Relaxed structures: amorphous SiO2/HfO2 with an oxide layer of 75% Ac and 25% Cs

Each slab has the added oxide between SiO2 below and HfO2 above. Learned potentials melted, quenched and relaxed it. DFT then relaxed only its middle, for up to 12 steps.

A slab (Ac6Cs2Hf24O106Si24), relaxed in r2SCAN:
162
Lattice="10.5 0 0 0 10.5 0 0 0 30" pbc="T T F"
O 2.996 5.014 5.069
O 5.246 6.572 5.41
O 5.366 3.873 5.47
Si 4.455 5.193 5.772
O 0.257 4.085 6.033
O 7.318 8.254 6.004
Si 1.819 4.564 6.136
O 7.016 1.911 6.208
O 10.146 8.079 6.358
Si 5.887 7.631 6.494
O 3.101 0.407 6.59
Si 5.922 2.995 6.73
O 2.465 3.141 6.658
O 4.772 8.794 6.747
O 1.563 6.036 6.8
Si 8.675 8.676 6.842
O 8.685 10.321 6.891
Si 8.118 1.306 7.242
Si 0.922 7.451 7.239
O 2.119 8.527 7.176
Si 3.167 1.871 7.338
Si 3.418 9.474 7.323
O 9.255 2.443 7.353
O 4.248 5.209 7.43
O 4.739 2.2 7.486
Si 10.026 3.853 7.487
O 6.521 4.073 7.821
O 9.201 5.213 7.887
O 6.17 6.789 7.868
Si 5.619 5.339 8.34
O 8.483 7.932 8.268
O 0.644 3.569 8.641
O 7.323 1.287 8.657
O 0.328 7.123 8.732
O 2.486 1.594 8.793
Si 9.276 6.598 8.786
O 3.622 9.763 8.926
Si 1.472 2.556 9.643
O 5.327 5.328 9.891
Si 7.133 1.607 10.238
O 0.448 1.46 10.32
O 8.88 6.154 10.297
O 6.263 2.945 10.496
Si 3.181 9.65 10.48
O 2.147 3.394 10.8
O 1.816 9.038 10.833
O 6.393 0.339 10.901
O 3.663 0.685 11.105
O 8.511 1.866 11.069
Si 5.725 4.34 11.121
Cs 1.783 6.342 11.289
O 4.522 8.99 11.361
Si 9.981 1.458 11.584
Si 5.053 10.492 11.737
Si 8.385 5.833 11.8
O 6.932 5.171 11.867
O 4.521 4.2 12.11
O 9.963 0.085 12.424
O 9.354 4.807 12.609
O 8.45 7.215 12.639
O 0.06 2.565 12.694
Ac 3.054 2.481 12.83
O 5.102 0.535 13.233
Si 9.907 3.707 13.645
Cs 4.805 6.591 13.932
Si 10.342 10.122 13.931
Si 8.997 7.476 14.146
O 1.269 9.493 14.19
O 10.482 6.849 14.341
O 9.101 9.098 14.374
O 0.559 4.359 14.61
O 8.782 3.082 14.68
O 4.263 3.48 14.71
O 10.287 0.93 14.933
O 7.957 6.934 15.245
Si 0.665 5.854 15.448
Ac 5.469 1.378 15.476
O 2.217 6.007 15.724
O 2.938 1.342 15.765
Si 9.238 1.824 15.793
O 7.903 1.009 16.119
Ac 2.025 9.847 16.39
Ac 2.958 3.679 16.586
Ac 7.72 4.851 16.809
O 10.258 5.909 16.81
Ac 7.798 8.925 16.882
O 9.944 2.661 16.98
O 5.33 9.817 16.955
O 5.408 2.976 17.248
O 10.223 9.67 17.186
O 6.313 6.668 17.491
O 1.242 4.419 18.717
O 1.202 0.969 18.751
O 3.847 1.118 18.843
O 9.152 7.832 18.824
O 1.238 8.024 18.792
O 3.95 4.611 18.887
O 9.146 4.556 18.867
O 4.019 7.983 18.894
Hf 5.028 9.86 18.914
O 9.182 1.019 19
Hf 10.475 2.711 19.042
O 6.508 4.484 18.963
Hf 0.108 6.229 18.965
Hf 5.272 6.243 19.137
Hf 10.464 9.784 19.141
Hf 5.32 2.738 19.249
O 6.361 0.914 19.277
O 6.694 8.837 19.374
Hf 2.559 1.019 20.413
Hf 2.584 4.501 20.413
Hf 2.618 7.995 20.396
Hf 7.93 1.165 20.491
Hf 7.883 4.554 20.471
O 1.469 6.228 20.522
Hf 8.022 7.893 20.481
O 1.44 2.744 20.573
O 6.725 6.337 20.58
O 1.455 9.758 20.636
O 6.766 2.843 20.766
O 9.276 2.808 20.834
O 4.015 9.801 20.847
O 3.977 2.799 20.879
O 9.319 6.226 20.86
O 3.974 6.277 20.912
O 9.045 9.746 20.858
O 2.835 1.036 22.566
O 8.086 1.036 22.555
O 2.836 4.514 22.565
O 8.087 4.513 22.557
O 2.849 8.024 22.561
O 8.1 8.024 22.552
O 5.375 8.024 22.749
O 0.116 1.026 22.762
O 5.364 1.026 22.761
O 0.116 4.52 22.762
O 5.365 4.52 22.761
O 0.127 8.023 22.752
Hf 9.499 2.772 23.045
Hf 4.26 6.272 23.043
Hf 9.512 6.271 23.039
Hf 4.259 9.774 23.045
Hf 9.512 9.773 23.037
Hf 4.248 2.773 23.052
Hf 6.843 1.025 24.144
Hf 6.843 4.519 24.145
Hf 1.597 8.022 24.146
Hf 6.849 8.023 24.137
Hf 1.59 1.024 24.153
Hf 1.591 4.519 24.152
O 2.886 2.775 24.534
O 8.136 2.774 24.525
O 2.894 6.272 24.516
O 8.144 6.271 24.507
O 2.893 9.775 24.517
O 8.145 9.776 24.506
O 0.442 2.772 24.575
O 5.695 2.774 24.574
O 0.453 6.276 24.57
O 5.704 6.277 24.565
O 0.452 9.77 24.568
O 5.705 9.771 24.567

A slab (Ac6Cs2Hf24O106Si24), relaxed in r2SCAN:
162
Lattice="10.5 0 0 0 10.5 0 0 0 30" pbc="T T F"
O 10.183 8.895 5.237
O 0.717 1.18 5.46
O 9.416 6.224 5.508
O 10.373 3.712 5.585
O 7.665 4.291 5.857
Si 0.645 10.102 5.932
O 4.187 0.811 5.955
O 5.076 3.48 6
Si 9.2 7.764 6.003
O 2.51 2.918 6.136
O 7.568 8.087 6.056
O 2.205 9.547 6.087
Si 9.216 4.729 6.161
Si 0.905 2.618 6.262
O 4.89 8.663 6.41
Si 3.995 2.358 6.528
Si 6.223 4.49 6.605
O 5.842 6.102 6.567
Si 3.746 9.859 6.628
Si 6.169 7.696 6.865
O 10.27 10.38 7.265
O 9.73 7.758 7.537
O 9.373 4.705 7.792
O 0.59 2.769 7.882
O 4.166 2.169 8.149
O 6.368 3.982 8.133
O 3.679 10.112 8.248
Si 9.988 9.17 8.279
O 6.127 0.39 8.43
O 6.428 7.874 8.489
Si 10.389 3.931 8.804
Si 4.596 0.791 8.911
O 0.977 9.071 8.899
O 8.571 9.499 8.956
Si 7.493 0.254 9.247
O 7.745 1.902 9.225
O 1.051 5.01 9.293
Si 6.854 3.298 9.523
O 8.533 6.488 9.624
Si 6.975 6.972 9.722
O 5.841 5.886 9.969
O 10.053 3.143 10.19
O 5.467 3.355 10.431
O 4.326 0.905 10.486
O 3.534 5.224 10.52
Si 1.004 8.556 10.492
Si 1.936 5.456 10.579
O 7.807 3.978 10.654
O 1.745 7.107 10.716
O 6.905 10.28 10.676
O 9.949 8.411 10.903
Si 5.064 4.876 11.005
Si 8.862 7.208 11.097
O 7.286 7.765 11.146
Si 8.969 3.096 11.407
O 1.649 9.727 11.422
O 8.447 1.549 11.741
Cs 4.416 8.244 11.756
O 1.523 4.525 11.859
Si 7.298 0.479 12.036
Si 4.379 1.476 12.009
O 9.314 6.261 12.239
O 1.371 1.84 12.332
O 3.69 2.916 12.343
O 5.495 5.264 12.499
O 5.926 1.294 12.566
Si 1.83 0.298 12.674
Si 2.095 3.266 12.736
O 3.483 0.39 12.843
O 9.294 3.502 12.906
O 7.794 9.95 13.133
O 1.194 10.294 14.029
O 1.913 3.723 14.273
Ac 9.603 5.349 14.318
O 3.783 6.242 14.332
O 6.354 8.045 14.28
Hf 5.729 6.145 14.456
Si 7.647 9.037 14.533
O 1.087 6.692 14.709
Ac 7.322 2.134 14.806
O 8.922 8.066 14.775
O 7.158 4.858 15.02
Hf 2.42 5.407 15.448
O 7.489 10.222 15.607
Ac 0.521 8.742 15.67
O 5.357 1.952 16.07
Cs 4.486 9.524 16.2
O 8.774 3.079 16.309
O 5.429 6.319 16.516
O 0.73 4.77 16.645
O 3.735 4.262 16.819
O 2.55 6.714 17.163
Ac 0.235 2.418 17.333
Hf 4.364 2.566 17.546
Ac 7.548 5.037 17.583
O 2.72 1.377 17.728
O 10.258 7.478 17.676
O 9.973 10.459 17.901
Hf 4.256 5.98 18.141
Hf 0.864 5.919 18.316
O 6.212 10.367 18.481
O 5.859 3.479 18.663
O 9.758 4.663 18.848
O 2.079 9.368 18.779
Hf 8.012 0.319 18.974
O 2.541 4.867 19.011
O 6.093 6.303 19.017
O 8.835 2.187 19.131
Hf 10.395 8.91 19.143
O 8.475 8.862 19.493
Hf 2.45 0.677 19.638
O 3.836 7.399 19.656
O 1.109 2.298 19.851
O 3.926 2.239 19.968
O 0.907 7.285 20.007
Ac 6.061 8.496 20.137
Hf 9.507 3.481 20.463
Hf 5.732 3.238 20.644
Hf 2.43 3.715 20.551
Hf 2.465 8.358 20.623
O 7.61 4.118 20.82
O 0.891 10.101 20.77
O 3.843 10.062 20.764
O 7.515 0.312 20.874
O 4.307 4.609 20.92
O 0.677 4.65 20.964
O 2.415 1.533 22.444
O 5.914 1.53 22.444
O 9.42 1.535 22.446
O 2.413 6.782 22.442
O 5.918 6.779 22.44
O 9.425 6.784 22.443
O 2.411 4.255 22.641
O 5.913 4.252 22.637
O 9.415 4.255 22.637
O 2.416 9.505 22.644
O 5.915 9.502 22.638
O 9.417 9.505 22.642
Hf 0.666 0.12 22.93
Hf 4.164 0.119 22.929
Hf 7.664 0.117 22.929
Hf 0.664 5.372 22.927
Hf 4.162 5.367 22.923
Hf 7.663 5.367 22.925
Hf 2.411 2.782 24.029
Hf 5.911 2.781 24.029
Hf 9.414 2.784 24.029
Hf 2.415 8.031 24.029
Hf 5.915 8.029 24.027
Hf 9.418 8.033 24.031
O 0.664 1.49 24.402
O 4.163 1.486 24.402
O 7.66 1.486 24.401
O 0.664 6.739 24.403
O 4.166 6.734 24.396
O 7.665 6.736 24.396
O 0.66 3.933 24.456
O 4.163 3.927 24.45
O 7.663 3.928 24.452
O 0.667 9.181 24.459
O 4.167 9.175 24.454
O 7.663 9.177 24.455

A slab (Ac6Cs2Hf24O106Si24), relaxed in r2SCAN:
162
Lattice="10.5 0 0 0 10.5 0 0 0 30" pbc="T T F"
O 1.71 0.561 5.224
O 2.025 3.406 5.352
O 2.77 6.049 5.614
O 9.518 6.581 5.604
O 8.828 3.955 5.663
O 4.935 7.755 5.727
O 2.35 8.626 5.732
O 10.242 9.147 5.698
Si 1.447 2 5.945
O 10.325 1.927 6.068
Si 1.227 9.735 6.067
O 7.623 1.511 6.173
Si 3.375 7.465 6.183
Si 2.111 4.739 6.328
O 7.717 8.217 6.279
Si 8.882 2.516 6.44
Si 9.522 5.212 6.447
Si 9.323 7.994 6.386
Si 6.15 8.318 6.699
O 0.576 4.932 6.826
O 5.924 9.937 6.791
Si 6.875 0.625 7.339
O 2.175 1.933 7.403
O 3.033 4.495 7.623
O 1.116 10.161 7.657
O 8.635 5.38 7.814
O 3.365 7.484 7.808
O 9.944 7.774 7.893
O 8.842 2.826 8.038
O 5.944 7.46 8.079
O 8.086 10.448 8.184
O 5.98 1.523 8.331
Si 1.67 0.915 8.555
Si 8.258 4.146 8.79
Si 4.543 7.228 8.897
O 6.67 3.954 9.013
Si 3.247 4.414 9.213
Si 10.066 8.544 9.285
O 0.596 1.824 9.422
O 2.785 0.302 9.517
Si 5.763 2.672 9.479
O 4.138 5.749 9.511
O 4.223 3.142 9.575
O 1.757 4.189 9.827
Si 8.25 10.045 9.75
O 9.458 4.125 9.945
Si 0.421 3.297 10.224
O 4.674 8.095 10.196
O 7.032 9.094 10.152
O 0.576 7.892 10.272
O 8.392 0.694 10.836
O 6.303 2.3 10.951
Si 5.669 9.04 11.036
O 4.841 10.411 11.025
Si 3.196 10.494 11.07
O 2.504 9.093 11.491
O 0.441 3.086 11.796
Si 1.305 8.033 11.802
Si 7.468 1.584 11.924
O 2.736 1.113 12.093
O 1.882 6.559 12.069
O 8.467 2.745 12.383
O 6.096 8.434 12.452
Cs 7.544 5.567 12.768
O 3.244 4.448 12.877
O 0.315 8.566 12.902
O 4.26 6.841 12.999
O 6.7 0.83 13.074
Si 9.979 2.793 13.1
Si 2.921 5.951 13.19
Ac 4.308 2.478 13.442
Si 4.988 8.091 13.657
O 10.351 1.413 13.829
O 4.204 9.456 13.997
O 9.939 3.951 14.199
Ac 1.666 10.229 14.279
O 5.964 4.069 14.526
O 2.449 6.26 14.698
O 5.843 7.638 14.94
O 2.541 1.95 15.246
Ac 6.415 10.267 15.396
Cs 10.175 6.602 15.561
O 5.117 1.721 15.769
O 7.85 1.687 15.879
Hf 6.606 3.223 16.105
Ac 10.232 2.379 16.193
O 0.423 10.355 16.268
Ac 3.91 6.459 16.55
O 2.569 9.085 16.703
Hf 3.392 2.481 16.936
O 8.281 4.125 16.96
O 2.212 4.217 17.146
O 4.237 9.056 17.101
O 5.028 3.859 17.346
O 6.683 9.97 17.949
O 1.908 1.409 18.06
Hf 1.081 10 18.065
O 4.424 1.43 18.447
O 9.746 0.812 18.519
O 9.985 8.721 18.53
O 10.203 5.999 18.607
O 2.715 6.55 18.658
Hf 8.612 4.716 18.827
O 6.717 5.622 18.754
Hf 4.873 9.984 18.894
Hf 1.593 4.745 18.982
Hf 8.37 9.857 18.993
O 10.455 3.505 19.113
O 2.852 9.707 19.262
O 7.983 3.066 19.753
O 2.911 3.391 19.784
O 4.922 8.224 19.941
Hf 2.798 1.392 20.038
Ac 5.542 3.427 19.956
O 8.053 8.234 20.113
Hf 9.685 1.925 20.202
Hf 10.02 7.308 20.171
Hf 6.463 6.902 20.25
Hf 2.847 7.637 20.311
O 1.093 8.464 20.503
O 8.289 0.471 20.643
O 0.994 0.86 20.647
O 4.61 0.611 20.708
O 4.819 5.7 20.74
O 8.341 5.792 20.7
O 1.259 5.915 20.715
O 2.926 1.819 22.338
O 6.427 1.826 22.343
O 9.92 1.823 22.332
O 2.935 7.067 22.333
O 6.442 7.074 22.337
O 9.925 7.069 22.328
O 2.932 4.54 22.534
O 6.431 4.546 22.54
O 9.93 4.54 22.529
O 2.933 9.792 22.525
O 6.432 9.796 22.532
O 9.928 9.795 22.522
Hf 1.179 0.407 22.811
Hf 4.682 0.41 22.823
Hf 8.179 0.414 22.817
Hf 1.181 5.653 22.815
Hf 4.682 5.658 22.822
Hf 8.184 5.662 22.819
Hf 2.927 3.069 23.925
Hf 6.428 3.076 23.929
Hf 9.927 3.07 23.921
Hf 2.933 8.321 23.916
Hf 6.437 8.324 23.922
Hf 9.931 8.323 23.912
O 1.172 1.773 24.286
O 4.674 1.776 24.299
O 8.18 1.781 24.295
O 1.179 4.217 24.349
O 1.181 7.026 24.281
O 4.687 7.027 24.292
O 8.191 7.03 24.294
O 1.182 9.467 24.336
O 4.682 9.467 24.346
O 8.184 9.474 24.343
O 4.676 4.219 24.354
O 8.181 4.224 24.35

A slab (Ac6Cs2Hf24O106Si24), relaxed in r2SCAN:
162
Lattice="10.5 0 0 0 10.5 0 0 0 30" pbc="T T F"
O 8.546 9.016 5.12
O 9.991 1.163 5.317
O 8.214 6.169 5.35
O 1.482 3.083 5.746
O 9.409 3.753 5.763
O 6.736 4.058 5.946
Si 7.879 7.685 5.884
Si 9.007 10.452 5.872
O 2.165 5.665 6.029
O 6.249 7.796 6.039
O 7.59 0.715 6.089
Si 10.462 2.546 6.106
Si 8.198 4.75 6.193
O 3.49 7.952 6.333
O 4.088 3.887 6.366
Si 2.477 4.132 6.514
O 5.176 10.099 6.555
Si 4.969 8.501 6.777
Si 2.273 7.023 6.927
Si 5.566 3.624 6.994
O 0.841 7.789 6.976
Si 6.334 0.602 7.107
O 9.816 9.944 7.197
O 5.664 2.043 7.307
O 8.616 7.689 7.321
O 10.492 2.224 7.689
Si 10.016 8.405 7.698
O 8.33 4.993 7.81
O 2.137 4.033 8.099
O 5.89 4.426 8.393
O 4.992 8.235 8.366
O 6.987 0.029 8.472
O 2.608 6.528 8.452
Si 1.144 2.867 8.69
Si 7.31 4.896 9.074
O 2.235 1.815 9.234
O 10.121 8.493 9.327
O 3.297 9.918 9.319
Si 4.391 8.78 9.736
O 0.299 3.617 9.822
O 7.033 6.218 10.009
Si 2.759 6.329 10.024
Si 2.377 0.484 10.132
O 7.953 3.827 10.132
Si 6.85 10.419 10.076
O 0.818 0.067 10.336
O 3.652 5.048 10.464
O 3.506 7.675 10.522
O 5.75 9.251 10.525
Si 10.001 9.572 10.562
O 8.412 10.216 10.578
O 6.049 1.21 10.67
O 1.304 6.003 10.76
Si 0.688 4.5 11.1
O 3.349 0.759 11.438
Si 6.944 6.423 11.644
Si 8.341 3.818 11.741
Si 4.86 1.412 11.794
O 4.545 3.007 11.831
Si 3.453 4.163 11.809
O 1.885 3.682 11.871
O 9.845 4.599 11.965
O 10.201 9.123 12.067
O 5.408 6.61 12.171
O 7.79 7.572 12.326
O 7.351 4.982 12.383
O 8.298 2.441 12.49
O 5.362 0.869 13.2
O 3.584 5.044 13.168
O 3.197 7.702 13.192
Si 4.264 6.524 13.307
Ac 8.288 10.451 13.574
Ac 0.722 7.736 13.753
Ac 4.185 9.591 14.513
O 9.31 8.508 14.662
O 4.91 6.663 14.788
Ac 7.535 7.028 14.765
Cs 0.885 3.427 14.915
Cs 6.603 3.278 15.069
O 1.794 9.332 15.096
O 6.611 9.305 15.06
O 9.258 1.41 15.204
O 9.286 5.576 15.726
O 4.279 8.766 16.706
Si 9.211 1.152 16.805
O 2.762 5.603 16.776
Hf 4.303 6.807 16.826
O 9.198 10.052 17.131
O 6.215 6.337 17.227
O 7.846 1.931 17.326
Ac 1.165 9.438 17.436
O 0.199 1.562 17.483
Hf 9.643 5.689 17.604
O 0.629 7.007 17.803
Ac 6.83 9.356 17.764
O 0.473 4.22 18.222
O 8.491 7.159 18.608
O 2.538 0.731 18.694
O 8.373 4.462 18.729
O 3.344 7.222 18.663
O 5.395 0.632 18.75
Hf 1.967 5.703 18.762
Hf 1.487 2.418 18.915
O 2.948 3.873 18.861
O 5.81 3.981 18.884
Hf 6.789 2.142 19.19
Hf 6.771 5.845 19.204
O 7.955 0.469 19.324
O 5.943 7.826 19.495
O 0.083 9.259 19.863
Hf 3.948 0.659 20.203
O 0.143 5.842 20.173
O 0.021 2.24 20.252
Hf 4.315 3.954 20.392
Hf 9.466 4.093 20.392
Hf 4.252 7.446 20.436
Hf 9.484 7.576 20.374
Hf 9.453 0.318 20.451
O 5.299 2.207 20.679
O 5.378 5.684 20.675
O 2.742 2.271 20.807
O 8.033 2.572 20.813
O 2.855 5.773 20.762
O 3.35 9.288 20.778
O 8.139 5.817 20.886
O 8.283 9.144 20.971
O 4.061 0.526 22.5
O 9.313 0.528 22.509
O 4.059 4.03 22.502
O 9.31 4.031 22.509
O 4.061 7.528 22.501
O 9.312 7.527 22.508
O 1.533 0.533 22.7
O 6.785 0.535 22.7
O 1.531 4.032 22.697
O 6.784 4.034 22.701
O 1.534 7.532 22.699
O 6.786 7.534 22.702
Hf 2.647 2.283 22.985
Hf 7.899 2.284 22.992
Hf 2.648 5.782 22.985
Hf 7.9 5.783 22.994
Hf 2.649 9.282 22.986
Hf 7.901 9.284 22.993
Hf 0.065 0.532 24.092
Hf 5.312 0.531 24.086
Hf 0.065 4.032 24.091
Hf 5.312 4.032 24.086
Hf 0.065 7.532 24.091
Hf 5.312 7.532 24.087
O 1.21 2.283 24.513
O 4.017 2.281 24.456
O 6.458 2.283 24.514
O 9.269 2.284 24.465
O 1.212 5.781 24.512
O 4.019 5.784 24.457
O 6.459 5.782 24.514
O 9.27 5.784 24.468
O 1.211 9.283 24.512
O 4.019 9.28 24.459
O 6.459 9.285 24.513
O 9.271 9.28 24.466

A slab (Ac6Cs2Hf24O106Si24), relaxed in r2SCAN:
162
Lattice="10.5 0 0 0 10.5 0 0 0 30" pbc="T T F"
O 1.194 2.421 5.142
O 9.444 0.815 5.502
O 1.853 4.984 5.525
O 3.773 2.955 5.567
O 1.628 7.661 5.62
O 3.962 6.274 5.846
O 5.391 8.342 5.776
O 7.312 9.922 5.801
O 5.031 0.62 5.916
Si 2.246 3.444 5.86
O 1.341 10.381 5.921
Si 0.433 1.247 5.964
O 9.752 8.802 6.091
Si 2.404 6.354 6.215
O 6.418 5.698 6.347
Si 0.856 8.887 6.359
Si 5.823 9.786 6.39
Si 8.786 10.09 6.354
Si 4.861 2.137 6.474
O 6.269 3.005 6.487
Si 5.295 6.881 6.49
Si 6.443 4.4 7.339
O 0.125 1.775 7.468
O 2.088 3.343 7.459
O 2.34 6.485 7.844
O 4.353 1.982 8.026
O 1.108 8.76 7.956
O 5.719 9.681 8.018
O 8.699 10.322 7.969
O 5.27 7.155 8.092
O 5.158 4.375 8.335
Si 0.986 2.712 8.447
O 7.704 4.504 8.37
Si 1.553 7.498 8.858
Si 5.941 8.342 8.947
Si 4.219 3.282 9.052
O 0.121 3.906 9.095
O 7.54 8.444 9.155
O 0.253 6.598 9.375
Si 8.118 9.97 9.408
O 1.889 1.898 9.597
O 7.024 0.655 9.803
O 3.197 4.253 9.857
Si 7.508 4.639 10.041
Si 10.464 5.172 10.075
O 2.475 7.921 10.051
O 4.59 2.169 10.361
O 6.903 3.185 10.531
O 5.472 8.223 10.499
O 8.958 5.021 10.632
O 6.567 5.837 10.628
O 9.177 9.829 10.608
Si 6.242 1.712 10.756
Si 2.899 1.671 10.91
O 0.964 4.886 11.309
Si 2.572 4.518 11.399
O 2.978 0.239 11.506
Si 6.439 7.221 11.534
O 7.924 7.816 11.833
O 2.629 2.936 11.921
Ac 3.361 8.217 12.087
Si 8.994 9.051 12.062
O 6.032 0.947 12.156
O 3.177 5.699 12.239
O 10.364 8.513 12.658
O 5.509 7.264 12.804
O 8.285 10.172 13.029
O 7.83 2.276 13.197
Si 7.15 0.81 13.391
Cs 0.795 1.179 13.524
O 8.771 4.599 14.105
Ac 10.189 6.399 14.134
Si 8.15 3.178 14.54
O 6.62 0.484 14.852
O 9.284 2.259 15.299
O 6.859 3.396 15.488
O 8.988 7.786 15.489
O 3.43 1.66 15.59
Cs 6.061 6.382 15.685
O 1.471 10.33 16.149
Ac 9.054 10.278 16.308
O 0.052 5.849 16.433
Si 2.333 1.111 16.624
Ac 5.565 1.808 16.734
O 1.366 2.276 17.273
Ac 9.709 3.649 17.265
Hf 9.299 7.152 17.415
O 7.52 8.672 17.475
O 7.894 1.476 17.77
O 8.041 5.555 17.792
O 10.255 8.826 17.762
O 3.182 0.732 18.042
Ac 1.963 8.883 18.507
O 3.282 6.823 19.14
O 3.307 3.708 19.219
O 0.554 6.608 19.153
O 5.908 0.15 19.259
O 0.8 0.385 19.332
O 6.062 3.483 19.304
Hf 2.024 2.019 19.364
O 0.718 3.683 19.365
O 5.987 6.992 19.362
Hf 7.084 8.819 19.362
O 8.541 3.513 19.453
Hf 7.456 1.713 19.748
Hf 2.148 5.305 19.733
Hf 7.343 5.295 19.684
O 8.533 7.407 19.692
O 8.434 10.232 19.977
O 3.577 8.974 20.605
O 3.573 1.683 20.715
Hf 4.704 3.553 20.817
Hf 4.583 7.111 20.787
Hf 4.746 0.046 20.93
Hf 10.143 0.193 20.916
Hf 10.077 6.961 20.878
Hf 9.936 3.579 20.965
O 8.808 5.325 21.119
O 8.88 1.835 21.205
O 3.537 5.323 21.203
O 0.905 1.938 21.34
O 6.036 5.251 21.324
O 0.461 8.8 21.259
O 6.066 8.821 21.334
O 6.069 1.828 21.37
O 0.861 5.332 21.396
O 4.898 0.079 23.019
O 10.149 0.082 23.018
O 4.9 3.579 23.021
O 10.15 3.58 23.02
O 4.898 7.082 23.02
O 10.148 7.082 23.018
O 2.177 0.073 23.215
O 7.427 0.073 23.215
O 2.178 3.573 23.216
O 7.427 3.574 23.217
O 2.177 7.071 23.215
O 7.427 7.072 23.218
Hf 1.064 1.823 23.504
Hf 6.314 1.822 23.503
Hf 1.065 5.323 23.504
Hf 6.314 5.324 23.505
Hf 1.065 8.823 23.502
Hf 6.314 8.823 23.504
Hf 3.65 0.071 24.604
Hf 8.9 0.073 24.604
Hf 3.65 3.572 24.606
Hf 8.901 3.573 24.605
Hf 3.649 7.072 24.605
Hf 8.901 7.073 24.604
O 2.505 1.822 25.03
O 4.946 1.825 24.976
O 7.755 1.823 25.028
O 10.196 1.828 24.977
O 2.504 5.322 25.03
O 4.945 5.327 24.977
O 7.755 5.323 25.032
O 10.196 5.328 24.974
O 2.505 8.821 25.028
O 4.945 8.827 24.977
O 7.756 8.823 25.029
O 10.196 8.828 24.975

A slab (Ac6Cs2Hf24O106Si24), relaxed in r2SCAN:
162
Lattice="10.5 0 0 0 10.5 0 0 0 30" pbc="T T F"
O 4.05 3.231 5.223
O 6.595 4.036 5.295
O 1.349 4.02 5.475
O 7.47 6.649 5.486
O 6.12 1.372 5.632
O 5.039 7.69 5.641
O 3.249 5.728 5.705
Si 5.555 2.891 5.807
O 6.96 9.418 5.842
O 9.084 4.483 5.894
Si 2.902 4.169 5.955
Si 7.578 5.099 6.06
Si 6.583 7.89 6.122
O 8.576 0.774 6.314
Si 0.034 3.964 6.46
Si 3.808 7.034 6.47
Si 7.029 0.372 6.568
O 2.605 8.134 6.579
O 0.008 2.388 6.847
O 0.534 10.145 6.811
Si 9.966 0.881 7.124
O 5.448 2.96 7.414
O 2.979 3.756 7.546
Si 1.488 8.949 7.465
O 6.995 5.216 7.595
O 0.316 5.029 7.651
O 6.71 7.757 7.746
O 4.504 6.445 7.844
O 0.514 7.755 8.021
O 6.599 0.377 8.193
Si 6.077 6.374 8.313
Si 4.164 3.02 8.371
O 2.411 9.719 8.551
O 9.461 0.794 8.654
Si 0.559 6.25 8.662
O 3.743 1.508 8.779
O 1.232 1.69 9.346
Si 2.5 0.643 9.351
O 9.502 3.337 9.524
O 1.912 6.172 9.598
Si 10.138 1.839 9.705
O 4.356 3.873 9.694
O 9.842 6.015 9.689
Si 6.73 0.133 9.807
O 5.96 5.973 9.889
O 8.178 9.964 10.265
O 6.657 1.673 10.418
Si 9.464 4.651 10.483
O 5.609 9.714 10.453
Si 5.05 4.89 10.728
O 2.563 0.174 10.909
Si 2.441 6.571 11.093
O 9.937 1.474 11.249
O 8.096 5.131 11.196
O 2.71 8.178 11.231
O 0.223 9.28 11.201
O 3.822 5.747 11.414
Si 9.086 9.325 11.426
O 8.592 7.813 11.608
O 0.014 4.305 11.681
Si 1.757 9.464 11.733
O 5.75 3.855 11.779
Si 6.31 2.282 11.899
Si 8.09 6.397 12.235
O 1.36 6.352 12.272
Ac 4.846 9.448 12.648
O 5.276 1.359 12.701
Si 9.143 1.42 12.676
O 7.779 2.304 12.665
Cs 2.398 2.534 12.682
O 8.841 10.263 12.79
Si 0.287 5.332 12.952
O 6.753 6.647 13.044
O 9.32 6.013 13.293
O 2.067 9.797 13.262
O 10.135 1.834 13.841
O 0.842 4.631 14.242
O 5.726 8.931 14.815
Ac 7.547 7.267 15.294
O 2.727 7.087 15.467
O 9.947 7.862 15.499
Ac 0.079 10.42 15.46
Cs 3.904 4.453 15.621
Ac 9.879 3.528 15.972
O 8.888 1.388 16.302
O 7.529 5.132 16.301
Hf 1.029 7.058 16.378
O 1.41 1.732 16.561
Ac 4.107 8.71 16.578
O 1.067 5.085 16.989
O 1.506 8.971 16.979
O 5.973 7.251 17.566
Ac 7.126 1.581 17.902
O 5.742 3.627 18.157
O 8.502 3.739 18.322
Hf 7.045 5.213 18.251
O 5.693 10.082 18.252
O 8.399 9.942 18.403
Hf 1.959 1.703 18.455
O 3.09 3.517 18.452
O 8.293 6.949 18.512
O 3.091 7.122 18.496
O 3.137 10.418 18.466
O 0.597 7.035 18.556
Hf 6.953 8.566 18.848
Hf 1.648 5.045 18.915
O 0.614 3.143 19.039
Hf 1.646 8.844 19.032
O 0.615 0.269 19.076
O 5.537 5.426 19.842
Hf 4.536 3.485 19.877
Hf 4.467 0.015 20.017
O 5.551 1.711 20.008
Hf 9.443 3.585 20.082
Hf 4.277 6.934 20.099
Hf 9.597 6.922 20.058
Hf 9.453 10.304 20.068
O 0.223 5.234 20.318
O 5.498 8.571 20.255
O 3.022 1.685 20.438
O 8.583 1.683 20.36
O 0.173 8.663 20.398
O 3.025 5.21 20.504
O 8.198 5.199 20.487
O 8.175 8.631 20.565
O 2.981 8.77 20.559
O 4.155 3.447 22.181
O 9.404 3.448 22.176
O 4.152 6.945 22.174
O 9.402 6.947 22.169
O 4.157 10.451 22.18
O 9.406 10.451 22.174
O 1.624 3.448 22.375
O 6.873 3.445 22.373
O 1.621 6.948 22.364
O 6.872 6.947 22.363
O 1.627 10.45 22.374
O 6.874 10.446 22.371
Hf 2.741 1.7 22.665
Hf 7.99 1.697 22.658
Hf 2.738 5.199 22.659
Hf 7.988 5.197 22.652
Hf 2.738 8.697 22.656
Hf 7.988 8.696 22.651
Hf 0.149 3.448 23.764
Hf 5.402 3.446 23.766
Hf 0.149 6.947 23.756
Hf 5.401 6.945 23.759
Hf 0.152 10.447 23.761
Hf 5.403 10.444 23.765
O 4.104 1.7 24.144
O 9.353 1.699 24.136
O 4.103 5.2 24.136
O 9.351 5.202 24.132
O 4.104 8.695 24.131
O 9.353 8.698 24.126
O 1.295 1.698 24.188
O 6.547 1.694 24.185
O 1.294 5.2 24.182
O 6.546 5.198 24.18
O 1.296 8.694 24.181
O 6.548 8.693 24.181
